Relaxed structures from a DFT study of interstitial F in amorphous Ga-Zn oxide (Ga:Zn = 1:2)

They can include metastable forms and reference structures, such as a clean host or a free molecule. Learned potentials proposed many of the starting structures, and made any amorphous part.

A periodic cell (FGa24O84Zn48, charge -1), relaxed in r2SCAN:
157
Lattice="12.5606 0 0 0 12.5606 0 0 0 12.5606" pbc="T T T"
O 3.174 3.416 0.001
Zn 10.956 8.846 0.105
O 4.487 5.901 0.239
Zn 7.955 7.289 0.26
Zn 1.36 4.161 0.421
Zn 3.935 10.045 0.388
Zn 5.286 0.223 0.489
O 2.079 10.752 0.465
O 12.033 3.782 0.592
Ga 5.98 4.888 0.735
F 11.656 6.933 0.83
O 0.255 0.337 1.047
Ga 8.093 11.697 0.98
O 3.615 1.001 1.159
O 9.334 8.305 1.154
Zn 1.01 9.275 1.229
Ga 11.345 11.75 1.26
O 6.911 0.484 1.435
Zn 2.887 6.478 1.44
Zn 12.538 2.109 1.624
O 3.791 8.191 1.592
O 11.665 9.953 1.557
O 6.899 6.213 1.674
O 7.243 10.252 1.725
Zn 2.228 12.251 1.714
Ga 3.616 2.758 1.763
O 9.655 12.171 1.828
O 5.488 3.524 1.866
Zn 5.677 7.768 1.98
O 1.684 3.08 2.179
Zn 11.281 4.573 2.209
O 4.26 10.827 2.203
Zn 10.374 7.21 2.384
Zn 8.405 9.142 2.809
Ga 5.895 10.473 2.935
O 11.341 2.674 3.007
O 2.152 5.824 3.065
O 1.194 8.8 3.073
Zn 3.104 9.317 3.097
O 9.31 4.583 3.178
Zn 6.88 0.787 3.324
Zn 7.826 5.877 3.392
O 11.628 6.113 3.361
Zn 12.001 9.746 3.473
Zn 9.473 2.748 3.556
O 6.04 8.746 3.627
O 11.798 11.743 3.608
O 3.769 3.255 3.659
Ga 2.15 4.126 3.696
O 8.887 7.475 3.731
O 2.271 12.322 3.661
Ga 5.569 3.647 3.753
Zn 9.827 11.957 3.848
Zn 0.787 7.029 3.884
O 8.811 1.119 4.213
O 6.075 11.764 4.235
O 8.768 10.407 4.3
O 6.168 2.109 4.524
O 6.376 5.128 4.479
Zn 3.953 11.804 4.56
Ga 0.736 12.154 4.613
Zn 12.201 2.667 4.7
Zn 10.296 5.536 4.75
O 3.566 9.859 4.876
O 11.328 9.017 5.058
O 1.339 3.628 5.235
Zn 9.432 8.53 5.38
Zn 5.074 8.725 5.402
O 0.353 1.115 5.586
O 11.194 4.031 5.603
Zn 7.372 10.905 5.611
O 4.388 6.941 5.671
O 0.959 6.851 5.79
Zn 8.019 1.392 5.91
O 0.99 10.835 5.954
Zn 0.361 5.067 6.121
Ga 5.829 5.95 6.08
Zn 5.104 1.722 6.214
O 9.911 6.727 6.196
O 4.277 12.511 6.343
Zn 2.418 9.705 6.425
Ga 11.961 10.025 6.429
Zn 1.902 1.958 6.524
Zn 2.7 6.86 6.642
O 5.873 10.026 6.734
O 11.024 11.605 6.747
O 7.058 7.06 6.946
O 8.719 9.551 6.939
O 3.584 2.596 6.998
O 8.152 12.286 6.963
O 8.639 4.363 7.108
O 6.809 2.061 7.183
Zn 11.84 0.735 7.285
O 5.498 4.598 7.314
Zn 10.543 3.884 7.414
Ga 8.623 6.194 7.54
Zn 11.372 7.113 7.51
Ga 9.44 11.128 7.556
Ga 4.962 11.409 7.624
O 3.033 8.518 7.67
O 2.454 5.232 7.823
O 12.084 5.258 7.915
O 11.93 8.94 7.913
Zn 7.141 8.955 7.867
O 10.584 2.042 7.985
Ga 7.09 3.78 7.985
O 1.032 1.071 8.142
Ga 3.848 4.051 8.07
O 9.786 6.94 8.742
Zn 7.438 0.905 8.754
Ga 1.002 5.36 9.041
O 3.634 11.426 9.042
O 6.146 12.027 8.961
O 7.42 5.431 9.145
Zn 1.821 12.12 9.121
O 10.112 10.864 9.271
Zn 6.256 6.864 9.512
Zn 3.047 7.956 9.459
O 7.28 2.844 9.588
Ga 11.602 9.726 9.561
Zn 0.879 2.212 9.692
O 6.691 8.716 9.679
Ga 10.144 2.038 9.788
O 4.088 3.701 9.849
O 1.367 6.995 9.804
O 0.58 10.737 9.89
O 8.943 0.691 10.053
O 4.447 6.631 10.166
O 1.017 3.999 10.284
Ga 4.878 12.053 10.301
O 9.779 3.742 10.415
Ga 10.141 6.876 10.5
Zn 5.66 2.866 10.644
O 11.732 1.871 10.721
Ga 8.116 4.526 10.661
O 1.774 0.722 10.803
O 10.695 8.651 10.782
Ga 9.565 11.708 10.821
O 11.675 5.941 10.899
O 4.92 1.13 11.189
Zn 11.594 4 11.245
Zn 3.447 4.956 11.193
Zn 1.707 9.938 11.219
O 3.422 8.868 11.273
Zn 6.738 9.783 11.297
Zn 0.035 0.258 11.535
O 8.742 6.177 11.481
Ga 0.569 6.893 11.51
Zn 3.091 1.672 11.734
O 6.7 4.13 11.822
Ga 4.612 7.529 11.803
O 8.184 11.04 11.81
O 5.242 11.101 11.85
O 11.054 11.678 11.908
O 0.53 8.618 12.07
O 1.878 5.925 12.395
O 6.196 8.23 12.476

A periodic cell (FGa24O84Zn48, charge -1), relaxed in HSE06:
157
Lattice="12.5606 0 0 0 12.5606 0 0 0 12.5606" pbc="T T T"
O 3.174 3.412 0.006
Zn 10.95 8.822 0.116
O 4.496 5.9 0.235
Zn 7.954 7.287 0.262
Zn 1.365 4.16 0.432
Zn 3.929 10.051 0.377
Zn 5.296 0.235 0.47
O 2.072 10.749 0.471
O 12.039 3.779 0.594
Ga 5.981 4.885 0.735
F 11.603 6.903 0.831
Ga 8.088 11.704 0.978
O 0.234 0.335 1.054
O 3.621 1.001 1.156
O 9.319 8.311 1.164
Zn 0.993 9.287 1.232
Ga 11.332 11.742 1.239
O 6.912 0.491 1.43
Zn 2.892 6.474 1.433
Zn 12.532 2.111 1.632
O 3.791 8.185 1.575
O 11.655 9.956 1.561
O 6.893 6.211 1.669
O 7.239 10.267 1.725
Zn 2.237 12.251 1.722
Ga 3.618 2.755 1.757
O 9.654 12.173 1.817
O 5.488 3.527 1.864
Zn 5.675 7.772 1.968
O 1.689 3.068 2.179
Zn 11.278 4.578 2.204
O 4.257 10.819 2.197
Zn 10.349 7.208 2.401
Zn 8.399 9.151 2.813
Ga 5.89 10.478 2.927
O 11.345 2.682 3.016
O 2.149 5.804 3.045
O 1.197 8.799 3.069
Zn 3.107 9.318 3.085
O 9.307 4.589 3.171
Zn 6.876 0.786 3.324
Zn 7.817 5.873 3.386
O 11.624 6.115 3.36
Zn 9.477 2.748 3.525
Zn 12.027 9.764 3.485
O 3.772 3.261 3.641
O 6.033 8.753 3.612
O 11.799 11.744 3.63
Ga 5.567 3.645 3.748
Ga 2.153 4.117 3.689
O 8.871 7.475 3.737
O 2.264 12.313 3.67
Zn 9.825 11.963 3.835
Zn 0.794 7.018 3.868
O 8.804 1.13 4.203
O 6.07 11.761 4.225
O 8.764 10.416 4.294
O 6.159 2.113 4.517
O 6.371 5.12 4.481
Zn 3.951 11.796 4.569
Ga 0.734 12.157 4.627
Zn 12.209 2.675 4.707
Zn 10.303 5.536 4.751
O 3.565 9.852 4.87
O 11.324 9.033 5.062
O 1.348 3.629 5.228
Zn 9.437 8.529 5.38
Zn 5.075 8.725 5.393
O 0.355 1.118 5.591
O 11.205 4.04 5.607
Zn 7.373 10.907 5.609
O 4.408 6.938 5.674
O 0.988 6.841 5.766
Zn 8.027 1.387 5.91
O 0.981 10.828 5.955
Zn 0.373 5.071 6.117
Ga 5.837 5.94 6.084
Zn 5.112 1.729 6.219
O 9.907 6.726 6.2
O 4.289 12.515 6.341
Zn 2.409 9.688 6.407
Ga 11.953 10.03 6.436
Zn 1.906 1.959 6.537
Zn 2.716 6.849 6.64
O 5.868 10.033 6.733
O 11.028 11.605 6.778
O 8.715 9.559 6.935
O 3.591 2.602 7.003
O 7.058 7.048 6.959
O 8.161 12.285 6.959
O 8.645 4.368 7.121
O 6.823 2.069 7.178
Zn 11.845 0.742 7.293
O 5.508 4.596 7.32
Zn 10.551 3.891 7.411
Ga 8.624 6.193 7.543
Zn 11.359 7.115 7.521
Ga 9.438 11.125 7.56
Ga 4.965 11.418 7.622
O 3.023 8.511 7.664
O 2.466 5.226 7.828
O 12.098 5.27 7.909
O 11.917 8.945 7.916
Zn 7.135 8.958 7.858
O 10.601 2.059 8.002
Ga 7.099 3.781 7.992
O 1.038 1.07 8.147
Ga 3.859 4.05 8.075
O 9.782 6.927 8.749
Zn 7.438 0.91 8.752
Ga 1.011 5.356 9.033
O 3.638 11.442 9.034
O 6.142 12.036 8.956
Zn 1.814 12.117 9.14
O 7.421 5.423 9.158
O 10.095 10.85 9.277
Zn 6.267 6.867 9.518
Zn 3.058 7.944 9.452
O 7.28 2.839 9.586
Ga 11.592 9.727 9.563
Zn 0.868 2.206 9.7
O 6.704 8.718 9.674
Ga 10.14 2.045 9.795
O 1.377 6.983 9.804
O 4.099 3.708 9.851
O 0.578 10.717 9.893
O 8.954 0.689 10.04
O 4.459 6.639 10.175
O 1.01 4 10.268
Ga 4.878 12.058 10.291
O 9.77 3.734 10.441
Ga 10.144 6.876 10.503
Zn 5.669 2.87 10.646
O 11.724 1.876 10.726
Ga 8.118 4.53 10.67
O 1.766 0.728 10.813
O 10.699 8.647 10.785
Ga 9.559 11.709 10.817
O 11.677 5.944 10.895
O 4.92 1.13 11.179
Zn 3.454 4.956 11.198
Zn 1.688 9.916 11.234
Zn 11.592 4.003 11.251
O 3.416 8.865 11.271
Zn 6.736 9.787 11.292
O 8.744 6.183 11.479
Ga 0.579 6.88 11.497
Zn 0.025 0.283 11.555
Zn 3.1 1.669 11.733
O 6.713 4.125 11.833
Ga 4.607 7.532 11.807
O 5.235 11.107 11.836
O 8.178 11.056 11.809
O 11.046 11.685 11.899
O 0.523 8.589 12.087
O 1.878 5.917 12.393
O 6.193 8.23 12.468
